Relaxed structures from a DFT study of the gas-phase oxidative addition Ir(MeCp) + SiH4 → IrH(MeCp)(SiH3)

They can include metastable forms and fragments. Learned potentials proposed many of the starting structures.

A free molecule (6 C, 11 H, 1 Ir and 1 Si atoms, singlet), relaxed in ωB97X-D3(BJ):
19
pbc="F F F"
Ir 0.354 0.982 0.437
C -0.24 -1.208 -1.77
H 0.23 -0.601 -2.557
H -1.318 -0.995 -1.767
H -0.095 -2.273 -2.016
C 0.362 -0.896 -0.435
C -0.288 -1.073 0.861
H -1.332 -1.34 1.015
C 0.654 -0.744 1.853
H 0.467 -0.707 2.926
C 1.934 -0.485 1.212
H 2.851 -0.205 1.729
C 1.775 -0.626 -0.173
H 2.542 -0.49 -0.935
H 0.721 2.12 -0.638
Si -1.757 1.941 0.106
H -2.084 2.326 -1.3
H -2.898 1.071 0.544
H -1.878 3.203 0.91
